Relaxed structures from a DFT study of Pt on Cu's site at the coherent twin boundary on (111) in Cu (Fm-3m)

They can include metastable forms and reference structures, such as a clean host or a free molecule. Learned potentials proposed many of the starting structures, and made any amorphous part.

A guest at one site (Cu191Pt), relaxed in r2SCAN:
192
Lattice="7.5852 -4.3793 0 0 8.7586 0 0 0 33.0426" pbc="T T T"
Cu 7.584 -2.918 2.043
Cu 3.792 -0.731 2.043
Cu 6.318 -0.728 2.048
Cu 2.528 1.46 2.039
Cu 5.058 1.461 2.043
Cu 1.263 3.65 2.043
Cu 3.794 3.65 2.043
Cu 6.324 3.651 2.048
Cu 2.528 5.836 2.048
Cu 1.265 8.027 2.043
Cu 5.057 -2.92 2.052
Cu 0 5.839 2.052
Cu 6.325 -3.646 4.113
Cu 5.052 -1.458 4.113
Cu 7.58 -1.457 4.105
Cu 1.263 0.729 4.098
Cu 3.794 0.729 4.098
Cu 6.317 0.733 4.113
Cu 2.528 2.921 4.098
Cu 5.062 2.923 4.105
Cu 1.263 5.104 4.113
Cu 3.794 5.104 4.113
Cu 0.005 7.3 4.113
Cu 2.528 7.292 4.105
Cu 2.528 -0.024 6.139
Cu 1.243 2.202 6.139
Cu 3.813 2.202 6.139
Cu 6.313 -2.184 6.175
Cu 0.002 0.001 6.177
Cu 5.055 0.001 6.177
Cu 7.577 0.004 6.175
Cu 6.329 2.195 6.175
Cu 2.528 4.377 6.177
Cu 5.065 4.383 6.175
Cu 1.265 6.56 6.175
Cu 3.792 6.56 6.175
Cu 5.057 -2.92 8.255
Cu 7.543 -2.913 8.255
Cu 3.807 -0.77 8.255
Cu 6.312 -0.725 8.255
Pt 2.528 1.46 8.255
Cu 5.099 1.467 8.255
Cu 1.237 3.682 8.255
Cu 3.82 3.682 8.255
Cu 6.33 3.655 8.255
Cu 0 5.839 8.255
Cu 2.528 5.828 8.255
Cu 1.249 7.989 8.255
Cu 6.313 -2.184 10.335
Cu 0.002 0.001 10.333
Cu 5.055 0.001 10.333
Cu 7.577 0.004 10.335
Cu 6.329 2.195 10.335
Cu 2.528 4.377 10.333
Cu 5.065 4.383 10.335
Cu 1.265 6.56 10.335
Cu 3.792 6.56 10.335
Cu 2.528 -0.024 10.371
Cu 1.243 2.202 10.371
Cu 3.813 2.202 10.371
Cu 6.325 -3.646 12.397
Cu 5.052 -1.458 12.397
Cu 7.58 -1.457 12.405
Cu 1.263 0.729 12.412
Cu 3.794 0.729 12.412
Cu 6.317 0.733 12.397
Cu 2.528 2.921 12.412
Cu 5.062 2.923 12.405
Cu 1.263 5.104 12.397
Cu 3.794 5.104 12.397
Cu 0.005 7.3 12.397
Cu 2.528 7.292 12.405
Cu 5.057 -2.92 14.458
Cu 7.584 -2.918 14.467
Cu 3.792 -0.731 14.467
Cu 6.318 -0.728 14.462
Cu 2.528 1.46 14.471
Cu 5.058 1.461 14.467
Cu 1.263 3.65 14.467
Cu 3.794 3.65 14.467
Cu 6.324 3.651 14.462
Cu 0 5.839 14.458
Cu 2.528 5.836 14.462
Cu 1.265 8.027 14.467
Cu 6.32 -2.189 16.525
Cu 0.001 0 16.527
Cu 2.528 -0.001 16.529
Cu 5.056 0 16.527
Cu 7.584 0.001 16.525
Cu 1.264 2.19 16.529
Cu 3.793 2.19 16.529
Cu 6.322 2.19 16.525
Cu 2.528 4.379 16.527
Cu 5.058 4.38 16.525
Cu 1.264 6.568 16.525
Cu 3.793 6.568 16.525
Cu 6.321 -3.649 18.587
Cu 5.056 -1.46 18.587
Cu 7.584 -1.459 18.587
Cu 1.264 0.73 18.589
Cu 3.792 0.73 18.589
Cu 6.321 0.73 18.587
Cu 2.528 2.919 18.589
Cu 5.058 2.92 18.587
Cu 1.264 5.109 18.587
Cu 3.793 5.109 18.587
Cu 0 7.299 18.587
Cu 2.528 7.298 18.587
Cu 5.057 -2.92 20.649
Cu 1.264 -0.73 20.649
Cu 3.792 -0.73 20.649
Cu 6.321 -0.73 20.649
Cu 0 1.46 20.649
Cu 5.057 1.46 20.649
Cu 1.264 3.649 20.649
Cu 3.793 3.649 20.649
Cu 6.321 3.65 20.649
Cu 0 5.839 20.649
Cu 2.528 5.839 20.649
Cu 2.528 1.46 20.65
Cu 3.793 -2.19 22.71
Cu 6.321 -2.19 22.71
Cu 0 0 22.71
Cu 2.528 0 22.71
Cu 5.056 0 22.71
Cu 1.264 2.19 22.71
Cu 3.793 2.19 22.71
Cu 6.321 2.19 22.71
Cu 0 4.379 22.71
Cu 2.528 4.379 22.71
Cu 5.057 4.379 22.71
Cu 1.264 6.569 22.71
Cu 6.321 -3.649 24.776
Cu 2.528 -1.46 24.776
Cu 5.057 -1.46 24.776
Cu 1.264 0.73 24.776
Cu 3.793 0.73 24.776
Cu 6.321 0.73 24.776
Cu 0 2.92 24.776
Cu 2.528 2.92 24.776
Cu 5.057 2.92 24.776
Cu 1.264 5.109 24.776
Cu 3.793 5.109 24.776
Cu 0 7.299 24.776
Cu 3.793 -2.19 26.843
Cu 6.321 -2.19 26.843
Cu 0 0 26.843
Cu 2.528 0 26.843
Cu 5.056 0 26.843
Cu 1.264 2.19 26.843
Cu 3.793 2.19 26.843
Cu 6.321 2.19 26.843
Cu 0 4.379 26.843
Cu 2.528 4.379 26.843
Cu 5.057 4.379 26.843
Cu 1.264 6.569 26.843
Cu 5.057 -2.92 28.904
Cu 1.264 -0.73 28.904
Cu 3.792 -0.73 28.904
Cu 6.321 -0.73 28.903
Cu 0 1.46 28.904
Cu 2.528 1.46 28.903
Cu 5.057 1.46 28.904
Cu 1.264 3.649 28.904
Cu 3.793 3.649 28.904
Cu 6.321 3.65 28.903
Cu 0 5.839 28.904
Cu 2.528 5.839 28.903
Cu 6.321 -3.649 30.965
Cu 5.056 -1.46 30.965
Cu 7.584 -1.459 30.965
Cu 1.264 0.73 30.964
Cu 3.792 0.73 30.964
Cu 6.321 0.73 30.965
Cu 2.528 2.919 30.964
Cu 5.058 2.92 30.965
Cu 1.264 5.109 30.965
Cu 3.793 5.109 30.965
Cu 0 7.299 30.965
Cu 2.528 7.298 30.965
Cu 6.32 -2.189 33.028
Cu 0.001 0 33.026
Cu 2.528 -0.001 33.024
Cu 5.056 0 33.026
Cu 7.584 0.001 33.028
Cu 1.264 2.19 33.024
Cu 3.793 2.19 33.024
Cu 6.322 2.19 33.028
Cu 2.528 4.379 33.026
Cu 5.058 4.38 33.028
Cu 1.264 6.568 33.028
Cu 3.793 6.568 33.028

A guest at one site (Cu191Pt), relaxed in r2SCAN:
192
Lattice="7.5852 -4.3793 0 0 8.7586 0 0 0 33.0426" pbc="T T T"
Cu 5.051 -2.916 2.04
Cu 1.266 -0.731 2.035
Cu 3.789 -0.726 2.047
Cu 6.32 -0.734 2.047
Cu 0 1.462 2.035
Cu 2.535 1.463 2.04
Cu 5.061 1.461 2.047
Cu 1.266 3.645 2.047
Cu 6.319 3.649 2.035
Cu 3.796 3.653 2.047
Cu 0 5.832 2.04
Cu 2.524 5.84 2.047
Cu 6.299 -3.636 4.076
Cu 2.529 -1.46 4.112
Cu 5.05 -1.455 4.112
Cu 1.287 0.743 4.076
Cu 3.8 0.734 4.112
Cu 6.32 0.721 4.112
Cu 0 2.921 4.112
Cu 2.535 2.924 4.112
Cu 5.056 2.919 4.112
Cu 1.265 5.101 4.112
Cu 3.785 5.113 4.112
Cu 0 7.273 4.076
Cu 3.791 -2.189 6.187
Cu 6.3 -2.155 6.186
Pt 0 0 6.179
Cu 2.569 0.001 6.186
Cu 5.057 0 6.187
Cu 1.285 2.224 6.186
Cu 3.794 2.19 6.187
Cu 6.302 2.154 6.186
Cu 0 4.378 6.187
Cu 2.528 4.379 6.187
Cu 5.016 4.38 6.186
Cu 1.284 6.534 6.186
Cu 5.053 -2.917 8.267
Cu 1.282 -0.74 8.297
Cu 3.798 -0.732 8.268
Cu 6.32 -0.724 8.268
Cu 0 1.481 8.297
Cu 2.533 1.462 8.267
Cu 5.052 1.456 8.268
Cu 3.787 3.648 8.268
Cu 6.303 3.639 8.297
Cu 1.266 3.655 8.268
Cu 0 5.834 8.267
Cu 2.533 5.835 8.268
Cu 3.791 -2.189 10.337
Cu 6.318 -2.187 10.342
Cu 0 0 10.343
Cu 2.532 0.001 10.342
Cu 5.057 0 10.339
Cu 1.267 2.192 10.342
Cu 3.794 2.19 10.337
Cu 6.32 2.186 10.342
Cu 0 4.378 10.337
Cu 2.528 4.379 10.339
Cu 5.053 4.38 10.342
Cu 1.265 6.565 10.342
Cu 6.32 -3.649 12.402
Cu 2.528 -1.46 12.402
Cu 5.055 -1.459 12.4
Cu 1.265 0.73 12.402
Cu 3.794 0.731 12.4
Cu 6.321 0.728 12.4
Cu 0 2.919 12.402
Cu 2.53 2.92 12.4
Cu 5.057 2.92 12.402
Cu 1.264 5.107 12.4
Cu 3.791 5.111 12.4
Cu 0 7.298 12.402
Cu 5.056 -2.919 14.462
Cu 1.264 -0.73 14.464
Cu 3.792 -0.729 14.463
Cu 6.32 -0.731 14.463
Cu 0 1.46 14.464
Cu 2.529 1.46 14.462
Cu 5.058 1.459 14.463
Cu 1.265 3.649 14.463
Cu 6.321 3.65 14.464
Cu 3.793 3.65 14.463
Cu 0 5.839 14.462
Cu 2.527 5.839 14.463
Cu 3.792 -2.19 16.523
Cu 6.321 -2.19 16.525
Cu 0 0 16.525
Cu 2.528 0 16.525
Cu 5.057 0 16.525
Cu 1.264 2.19 16.525
Cu 3.793 2.19 16.523
Cu 6.321 2.19 16.525
Cu 0 4.379 16.523
Cu 2.528 4.379 16.525
Cu 5.057 4.38 16.525
Cu 1.264 6.569 16.525
Cu 6.321 -3.649 18.586
Cu 2.528 -1.46 18.586
Cu 5.057 -1.46 18.585
Cu 1.264 0.73 18.586
Cu 3.793 0.73 18.585
Cu 6.321 0.73 18.585
Cu 0 2.919 18.586
Cu 2.529 2.92 18.585
Cu 5.057 2.92 18.586
Cu 1.264 5.109 18.585
Cu 3.792 5.109 18.585
Cu 0 7.299 18.586
Cu 5.057 -2.919 20.647
Cu 1.264 -0.73 20.647
Cu 3.792 -0.73 20.647
Cu 6.321 -0.73 20.647
Cu 0 1.46 20.647
Cu 2.529 1.46 20.647
Cu 5.057 1.46 20.647
Cu 1.264 3.649 20.647
Cu 3.793 3.65 20.647
Cu 6.321 3.649 20.647
Cu 0 5.839 20.647
Cu 2.528 5.839 20.647
Cu 3.792 -2.189 22.707
Cu 6.321 -2.189 22.708
Cu 0 0 22.708
Cu 2.529 0 22.708
Cu 5.057 0 22.707
Cu 1.264 2.19 22.708
Cu 3.793 2.19 22.707
Cu 6.321 2.189 22.708
Cu 0 4.379 22.707
Cu 2.528 4.379 22.707
Cu 5.056 4.379 22.708
Cu 1.264 6.569 22.708
Cu 6.321 -3.649 24.773
Cu 2.528 -1.459 24.774
Cu 5.057 -1.46 24.774
Cu 1.264 0.73 24.773
Cu 3.793 0.73 24.774
Cu 6.321 0.73 24.774
Cu 0 2.919 24.774
Cu 2.529 2.92 24.774
Cu 5.057 2.92 24.774
Cu 1.264 5.109 24.774
Cu 3.792 5.109 24.774
Cu 0 7.299 24.773
Cu 3.792 -2.189 26.839
Cu 6.321 -2.19 26.84
Cu 0 0 26.839
Cu 2.529 0 26.84
Cu 5.057 0 26.84
Cu 1.264 2.19 26.84
Cu 3.793 2.19 26.839
Cu 6.321 2.189 26.84
Cu 0 4.379 26.839
Cu 2.528 4.379 26.84
Cu 5.057 4.38 26.84
Cu 1.264 6.569 26.84
Cu 5.056 -2.919 28.901
Cu 1.264 -0.73 28.899
Cu 3.792 -0.73 28.901
Cu 6.321 -0.73 28.901
Cu 0 1.46 28.899
Cu 2.529 1.46 28.901
Cu 5.057 1.46 28.901
Cu 1.264 3.649 28.901
Cu 3.793 3.65 28.901
Cu 6.321 3.649 28.899
Cu 0 5.838 28.901
Cu 2.528 5.839 28.901
Cu 6.321 -3.649 30.959
Cu 2.528 -1.459 30.961
Cu 5.056 -1.459 30.963
Cu 1.265 0.73 30.959
Cu 3.794 0.73 30.963
Cu 6.321 0.729 30.963
Cu 0 2.919 30.961
Cu 2.529 2.92 30.963
Cu 5.057 2.92 30.961
Cu 1.264 5.108 30.963
Cu 3.791 5.109 30.963
Cu 0 7.298 30.959
Cu 3.79 -2.188 33.025
Cu 6.32 -2.19 33.021
Cu 0 0 33.018
Cu 2.529 0.001 33.021
Cu 5.057 0 33.029
Cu 1.266 2.189 33.021
Cu 3.795 2.191 33.025
Cu 6.322 2.188 33.021
Cu 0 4.376 33.025
Cu 2.528 4.379 33.029
Cu 5.056 4.381 33.021
Cu 1.263 6.568 33.021

A guest at one site (Cu191Pt), relaxed in r2SCAN:
192
Lattice="7.5852 -4.3793 0 0 8.7586 0 0 0 33.0426" pbc="T T T"
Cu 5.049 -2.916 2.046
Cu 7.564 -2.907 2.013
Cu 3.794 -0.731 2.046
Cu 6.314 -0.725 2.046
Cu 2.55 1.472 2.013
Cu 5.064 1.463 2.046
Cu 6.32 3.649 2.046
Cu 1.264 3.651 2.046
Cu 3.8 3.654 2.046
Cu -0.001 5.831 2.046
Cu 2.529 5.831 2.046
Cu 1.264 8.004 2.013
Cu 5.057 -1.46 4.123
Cu 7.565 -1.425 4.122
Pt 1.264 0.73 4.122
Cu 3.833 0.73 4.122
Cu 6.321 0.73 4.123
Cu 5.057 2.92 4.123
Cu 7.565 2.884 4.122
Cu 2.549 2.954 4.122
Cu 1.264 5.109 4.123
Cu 3.793 5.109 4.123
Cu 6.281 5.109 4.122
Cu 2.548 7.264 4.122
Cu 6.319 -2.189 6.198
Cu 2.55 -0.012 6.23
Cu 5.064 -0.003 6.199
Cu 7.584 0.008 6.199
Cu 1.264 2.214 6.23
Cu 3.794 2.191 6.198
Cu 6.315 2.185 6.199
Cu 2.529 4.387 6.199
Cu 5.05 4.376 6.199
Cu 7.564 4.367 6.23
Cu 1.264 6.567 6.198
Cu 3.799 6.564 6.199
Cu 7.584 -2.919 8.278
Cu 3.797 -0.733 8.273
Cu 6.325 -0.731 8.269
Cu 2.53 1.461 8.278
Cu 5.054 1.457 8.269
Cu 7.584 1.463 8.269
Cu 3.789 3.648 8.269
Cu 6.316 3.647 8.273
Cu 1.264 3.655 8.273
Cu 2.529 5.843 8.269
Cu 5.059 5.836 8.269
Cu 1.264 8.027 8.278
Cu 3.794 -2.191 10.339
Cu 6.319 -2.189 10.34
Cu 0 0 10.34
Cu 2.529 0 10.34
Cu 5.058 -0.001 10.339
Cu 1.264 2.19 10.34
Cu 3.794 2.191 10.34
Cu 6.319 2.189 10.339
Cu 0 4.381 10.339
Cu 2.528 4.381 10.339
Cu 5.055 4.378 10.339
Cu 1.264 6.567 10.34
Cu 6.32 -3.649 12.399
Cu 2.529 -1.46 12.399
Cu 5.057 -1.46 12.401
Cu 1.264 0.73 12.4
Cu 3.793 0.73 12.399
Cu 6.321 0.73 12.401
Cu 0 2.92 12.399
Cu 2.529 2.92 12.399
Cu 5.057 2.92 12.401
Cu 1.264 5.109 12.401
Cu 3.793 5.109 12.401
Cu 0 7.298 12.399
Cu 5.057 -2.92 14.462
Cu 1.264 -0.73 14.46
Cu 3.792 -0.73 14.461
Cu 6.321 -0.73 14.462
Cu 0 1.46 14.46
Cu 2.528 1.46 14.46
Cu 5.057 1.46 14.462
Cu 1.264 3.649 14.461
Cu 3.792 3.649 14.462
Cu 6.321 3.649 14.461
Cu 0 5.839 14.462
Cu 2.528 5.839 14.462
Cu 3.793 -2.19 16.522
Cu 6.321 -2.19 16.522
Cu 0 0 16.522
Cu 2.528 0 16.522
Cu 5.057 0 16.522
Cu 1.264 2.19 16.522
Cu 3.792 2.19 16.522
Cu 6.321 2.19 16.522
Cu 0 4.379 16.522
Cu 2.528 4.379 16.522
Cu 5.057 4.379 16.522
Cu 1.264 6.569 16.522
Cu 6.321 -3.65 18.583
Cu 2.529 -1.46 18.583
Cu 5.057 -1.46 18.583
Cu 1.264 0.73 18.583
Cu 3.793 0.73 18.583
Cu 6.321 0.73 18.583
Cu 0 2.92 18.583
Cu 2.528 2.92 18.583
Cu 5.057 2.919 18.583
Cu 1.264 5.109 18.583
Cu 3.793 5.109 18.583
Cu 0 7.299 18.583
Cu 5.057 -2.92 20.644
Cu 1.264 -0.73 20.644
Cu 3.793 -0.73 20.644
Cu 6.321 -0.73 20.644
Cu 0 1.46 20.644
Cu 2.529 1.46 20.644
Cu 5.057 1.46 20.644
Cu 1.264 3.649 20.644
Cu 3.793 3.65 20.644
Cu 6.321 3.649 20.644
Cu 0 5.839 20.644
Cu 2.528 5.839 20.644
Cu 3.792 -2.19 22.704
Cu 6.321 -2.189 22.704
Cu 0 0 22.704
Cu 2.529 0 22.704
Cu 5.057 0 22.704
Cu 1.264 2.19 22.704
Cu 3.793 2.19 22.704
Cu 6.321 2.19 22.704
Cu 0 4.379 22.704
Cu 2.529 4.379 22.704
Cu 5.057 4.38 22.704
Cu 1.264 6.569 22.704
Cu 6.321 -3.649 24.77
Cu 2.528 -1.46 24.77
Cu 5.056 -1.459 24.77
Cu 1.264 0.73 24.77
Cu 3.793 0.73 24.77
Cu 6.321 0.73 24.771
Cu 0 2.919 24.77
Cu 2.529 2.919 24.77
Cu 5.057 2.92 24.77
Cu 1.264 5.109 24.77
Cu 3.793 5.109 24.771
Cu 0 7.299 24.77
Cu 3.792 -2.19 26.836
Cu 6.32 -2.189 26.836
Cu 0 0 26.835
Cu 2.528 0 26.835
Cu 5.057 0 26.836
Cu 1.264 2.19 26.835
Cu 3.793 2.19 26.836
Cu 6.321 2.19 26.836
Cu 0 4.379 26.836
Cu 2.528 4.379 26.836
Cu 5.057 4.38 26.836
Cu 1.264 6.568 26.836
Cu 5.056 -2.919 28.898
Cu 1.264 -0.73 28.894
Cu 3.792 -0.73 28.896
Cu 6.32 -0.729 28.898
Cu 0 1.46 28.894
Cu 2.529 1.46 28.894
Cu 5.058 1.46 28.898
Cu 1.264 3.649 28.896
Cu 6.321 3.65 28.896
Cu 3.793 3.65 28.898
Cu 0 5.838 28.898
Cu 2.529 5.838 28.898
Cu 6.321 -3.648 30.956
Cu 5.054 -1.458 30.96
Cu 7.584 -1.46 30.956
Cu 1.264 0.73 30.953
Cu 3.793 0.731 30.956
Cu 6.321 0.73 30.963
Cu 2.53 2.919 30.956
Cu 5.059 2.921 30.96
Cu 1.264 5.106 30.96
Cu 3.793 5.109 30.963
Cu 0.001 7.298 30.956
Cu 2.527 7.298 30.956
Cu 6.315 -2.186 33.018
Cu 2.53 -0.001 33.013
Cu 5.054 0.003 33.024
Cu 7.584 -0.004 33.024
Cu 1.264 2.191 33.013
Cu 3.798 2.193 33.018
Cu 6.325 2.191 33.024
Cu 2.53 4.375 33.024
Cu 5.06 4.383 33.024
Cu 7.584 4.379 33.013
Cu 1.264 6.562 33.018
Cu 3.788 6.57 33.024

A guest at one site (Cu191Pt), relaxed in r2SCAN:
192
Lattice="7.5852 -4.3793 0 0 8.7586 0 0 0 33.0426" pbc="T T T"
Cu 5.057 -2.92 2.059
Cu 7.544 -2.92 2.058
Cu 3.813 -0.765 2.058
Cu 6.321 -0.73 2.059
Pt 2.528 1.46 2.058
Cu 5.098 1.46 2.058
Cu 6.321 3.649 2.059
Cu 1.244 3.685 2.058
Cu 3.813 3.685 2.058
Cu 0 5.839 2.059
Cu 2.528 5.839 2.059
Cu 1.244 7.993 2.058
Cu 5.063 -1.464 4.134
Cu 7.584 -1.459 4.134
Cu 6.328 0.726 4.134
Cu 5.058 2.92 4.134
Cu 7.579 2.915 4.134
Cu 1.263 5.117 4.134
Cu 3.793 5.117 4.134
Cu 6.314 5.106 4.134
Cu 2.528 7.297 4.134
Cu 1.243 0.717 4.167
Cu 3.814 0.717 4.167
Cu 2.528 2.944 4.167
Cu 3.794 -2.186 6.198
Cu 6.324 -2.193 6.198
Cu 2.528 -0.002 6.208
Cu 5.062 -0.003 6.203
Cu 1.263 2.19 6.208
Cu 3.794 2.19 6.208
Cu 6.318 2.186 6.198
Cu 0.004 4.378 6.198
Cu 2.528 4.386 6.203
Cu 5.053 4.378 6.198
Cu 7.58 4.376 6.203
Cu 1.263 6.573 6.198
Cu 5.057 -2.92 8.263
Cu 1.263 -0.73 8.27
Cu 3.794 -0.73 8.27
Cu 6.323 -0.731 8.266
Cu 0 1.459 8.27
Cu 2.528 1.46 8.272
Cu 5.057 1.459 8.27
Cu 6.319 3.648 8.266
Cu 1.265 3.65 8.27
Cu 3.792 3.65 8.27
Cu 0 5.839 8.263
Cu 2.528 5.841 8.266
Cu 3.793 -2.19 10.334
Cu 6.32 -2.19 10.334
Cu 0 0 10.334
Cu 2.528 -0.001 10.335
Cu 5.057 0 10.334
Cu 1.264 2.19 10.335
Cu 3.793 2.19 10.335
Cu 6.322 2.189 10.334
Cu 0 4.38 10.334
Cu 2.528 4.38 10.334
Cu 5.057 4.38 10.334
Cu 1.264 6.569 10.334
Cu 6.321 -3.65 12.396
Cu 2.528 -1.46 12.395
Cu 5.057 -1.46 12.396
Cu 1.264 0.73 12.395
Cu 3.793 0.73 12.395
Cu 6.321 0.73 12.396
Cu 0 2.92 12.395
Cu 2.528 2.92 12.395
Cu 5.057 2.92 12.395
Cu 1.264 5.109 12.396
Cu 3.792 5.109 12.396
Cu 0 7.299 12.396
Cu 5.057 -2.92 14.457
Cu 1.264 -0.73 14.457
Cu 3.793 -0.73 14.457
Cu 6.321 -0.73 14.458
Cu 0 1.46 14.457
Cu 2.528 1.46 14.456
Cu 5.057 1.46 14.457
Cu 1.264 3.649 14.457
Cu 3.793 3.649 14.457
Cu 6.321 3.649 14.458
Cu 0 5.839 14.457
Cu 2.528 5.839 14.458
Cu 3.793 -2.189 16.519
Cu 6.321 -2.19 16.519
Cu 0 0 16.518
Cu 2.528 0 16.518
Cu 5.057 0 16.518
Cu 1.264 2.19 16.518
Cu 3.792 2.19 16.518
Cu 6.321 2.189 16.519
Cu 0 4.379 16.519
Cu 2.528 4.379 16.518
Cu 5.056 4.379 16.519
Cu 1.264 6.569 16.519
Cu 6.321 -3.65 18.58
Cu 2.528 -1.46 18.58
Cu 5.057 -1.46 18.58
Cu 1.264 0.73 18.58
Cu 3.793 0.73 18.58
Cu 6.321 0.73 18.58
Cu 0 2.919 18.58
Cu 2.528 2.92 18.58
Cu 5.057 2.919 18.58
Cu 1.264 5.109 18.58
Cu 3.793 5.109 18.58
Cu 0 7.299 18.58
Cu 5.057 -2.92 20.642
Cu 1.264 -0.73 20.641
Cu 3.793 -0.73 20.641
Cu 6.321 -0.73 20.642
Cu 0 1.46 20.641
Cu 2.528 1.46 20.641
Cu 5.057 1.46 20.641
Cu 1.264 3.65 20.641
Cu 3.793 3.65 20.641
Cu 6.321 3.649 20.642
Cu 0 5.839 20.642
Cu 2.528 5.839 20.642
Cu 3.793 -2.19 22.703
Cu 6.321 -2.19 22.703
Cu 0 0 22.702
Cu 2.528 0 22.701
Cu 5.057 0 22.702
Cu 1.264 2.19 22.701
Cu 3.793 2.19 22.701
Cu 6.321 2.19 22.703
Cu 0 4.379 22.703
Cu 2.528 4.38 22.702
Cu 5.057 4.379 22.703
Cu 1.264 6.569 22.703
Cu 6.321 -3.649 24.769
Cu 2.528 -1.461 24.769
Cu 5.057 -1.46 24.769
Cu 1.264 0.73 24.767
Cu 3.793 0.73 24.767
Cu 6.321 0.73 24.769
Cu -0.001 2.92 24.769
Cu 2.528 2.92 24.767
Cu 5.057 2.92 24.769
Cu 1.264 5.109 24.769
Cu 3.793 5.109 24.769
Cu 0 7.299 24.769
Cu 3.793 -2.191 26.836
Cu 6.32 -2.189 26.836
Cu 0 0 26.835
Cu 2.528 0 26.833
Cu 5.056 0 26.835
Cu 1.264 2.19 26.833
Cu 3.793 2.19 26.833
Cu 6.322 2.19 26.836
Cu -0.001 4.38 26.836
Cu 2.528 4.379 26.835
Cu 5.057 4.38 26.836
Cu 1.264 6.568 26.836
Cu 5.057 -2.92 28.901
Cu 1.265 -0.731 28.894
Cu 3.792 -0.731 28.894
Cu 6.319 -0.728 28.898
Cu 0 1.461 28.894
Cu 2.528 1.46 28.891
Cu 5.057 1.461 28.894
Cu 1.263 3.649 28.894
Cu 3.794 3.649 28.894
Cu 6.323 3.651 28.898
Cu 0 5.839 28.901
Cu 2.528 5.836 28.898
Cu 6.324 -3.646 30.962
Cu 5.052 -1.459 30.962
Cu 7.58 -1.457 30.956
Cu 1.263 0.729 30.951
Cu 3.794 0.729 30.951
Cu 6.318 0.733 30.962
Cu 2.528 2.921 30.951
Cu 5.062 2.923 30.956
Cu 1.263 5.105 30.962
Cu 3.794 5.105 30.962
Cu 0.004 7.3 30.962
Cu 2.528 7.292 30.956
Cu 6.314 -2.186 33.026
Cu 2.528 -0.025 32.993
Cu 5.058 -0.001 33.026
Cu 7.578 0.005 33.026
Cu 1.243 2.202 32.993
Cu 3.814 2.202 32.993
Cu 6.328 2.193 33.026
Cu 2.528 4.381 33.026
Cu 5.064 4.384 33.026
Cu 7.584 4.378 33.026
Cu 1.264 6.561 33.026
Cu 3.793 6.561 33.026
